Relaxed structures: Pm-3m NiAl(110) on F-43m BeS(110)

3 cells of NiAl(110) on 2 of BeS(110), with [1-11] along [001]; the film is strained by −1.7% and −1.7% in the plane and +1.0% along its normal. The learned potential PET-MAD placed the film on the substrate, for up to three pairs of terminations. DFT then relaxed up to 6 Å on each side of the interface, with the rest of the substrate held and the rest of the film rigid, and the same atoms of each slab alone.

The interface (18 Al, 22 Be, 18 Ni and 22 S atoms), relaxed in r2SCAN+rVV10:
80
Lattice="0 4.8647 0 -6.8798 0 0 0 0 43.2" pbc="T T F"
S -5.162 3.59 6.829
S -1.722 3.59 6.829
Be -3.442 4.526 7.321
Be -0.002 4.526 7.321
S -6.878 1.22 8.637
S -3.438 1.22 8.637
Be -5.158 2.434 8.579
Be -1.718 2.434 8.579
S -5.159 3.641 10.335
S -1.72 3.641 10.335
Be -6.879 4.861 10.366
Be -3.439 4.861 10.366
S -3.44 1.216 12.059
S 0 1.216 12.059
Be -5.16 2.432 12.059
Be -1.72 2.432 12.059
Be -3.44 0 13.779
Be 0 0 13.779
S -5.16 3.648 13.779
S -1.72 3.648 13.779
S -3.44 1.216 15.499
S 0 1.216 15.499
Be -5.16 2.432 15.499
Be -1.72 2.432 15.499
Be -3.44 0 17.218
Be 0 0 17.218
S -5.16 3.648 17.218
S -1.72 3.648 17.218
S -3.44 1.216 18.939
S 0 1.216 18.939
Be -5.16 2.432 18.939
Be -1.72 2.432 18.939
S -5.163 3.658 20.644
S -1.724 3.654 20.646
Be -3.443 0.005 20.665
Be -0.005 0.001 20.652
Be -5.16 2.425 22.331
Be -1.724 2.406 22.332
S -3.45 1.236 22.381
S -0.003 1.234 22.364
S -5.178 3.661 24.022
S -1.75 3.668 23.997
Be -0.032 4.827 24.007
Be -3.449 0.13 24.163
Al -0.911 1.833 26.104
Ni -5.488 2.705 26.096
Ni -0.903 4.311 26.107
Al -5.457 0.305 26.175
Al -3.2 3.443 26.232
Ni -3.192 1.01 26.296
Al -6.631 3.499 28.145
Al -2.028 0.21 28.21
Ni -6.627 1.086 28.221
Al -4.354 1.896 28.207
Ni -2.023 2.632 28.171
Ni -4.363 4.324 28.227
Ni -3.193 1.046 30.239
Al -0.898 1.864 30.245
Ni -5.481 2.713 30.235
Al -3.187 3.482 30.238
Ni -0.901 4.281 30.238
Al -5.492 0.263 30.251
Al -2.047 0.247 32.286
Ni -6.633 1.057 32.294
Al -4.34 1.868 32.286
Ni -2.046 2.679 32.294
Al -6.634 3.49 32.286
Ni -4.34 4.3 32.294
Al -5.487 0.248 34.333
Ni -3.194 1.058 34.283
Al -0.9 1.869 34.333
Ni -5.487 2.68 34.283
Al -3.194 3.491 34.333
Ni -0.9 4.301 34.283
Ni -6.63 1.062 36.274
Ni -2.044 2.683 36.274
Ni -4.337 4.305 36.274
Al -2.045 0.252 36.435
Al -4.338 1.873 36.435
Al -6.632 3.495 36.435

The strained slab of Pm-3m NiAl(110) alone (18 Al and 18 Ni atoms), relaxed in r2SCAN+rVV10:
36
Lattice="0 4.8647 0 -6.8798 0 0 0 0 24" pbc="T T F"
Al -5.492 0.269 6.783
Al -0.905 1.89 6.783
Al -3.198 3.512 6.783
Ni -3.198 1.08 6.992
Ni -5.492 2.701 6.992
Ni -0.905 4.322 6.992
Al -2.052 0.268 8.919
Ni -6.638 1.079 8.942
Al -4.345 1.89 8.919
Ni -2.052 2.7 8.942
Al -6.638 3.511 8.919
Ni -4.345 4.322 8.942
Al -5.492 0.268 10.971
Ni -3.199 1.078 10.954
Al -0.906 1.889 10.971
Ni -5.492 2.7 10.954
Al -3.199 3.511 10.971
Ni -0.906 4.322 10.954
Al -2.053 0.267 13.011
Ni -6.639 1.078 13.019
Al -4.346 1.889 13.011
Ni -2.052 2.699 13.019
Al -6.639 3.51 13.011
Ni -4.346 4.321 13.019
Ni -3.2 1.079 15.009
Ni -5.493 2.7 15.009
Ni -0.906 4.322 15.009
Al -5.493 0.268 15.058
Al -0.906 1.89 15.058
Al -3.199 3.511 15.058
Ni -6.636 1.082 17
Ni -2.05 2.704 17
Ni -4.343 4.325 17
Al -2.051 0.272 17.16
Al -4.344 1.894 17.16
Al -6.637 3.515 17.16
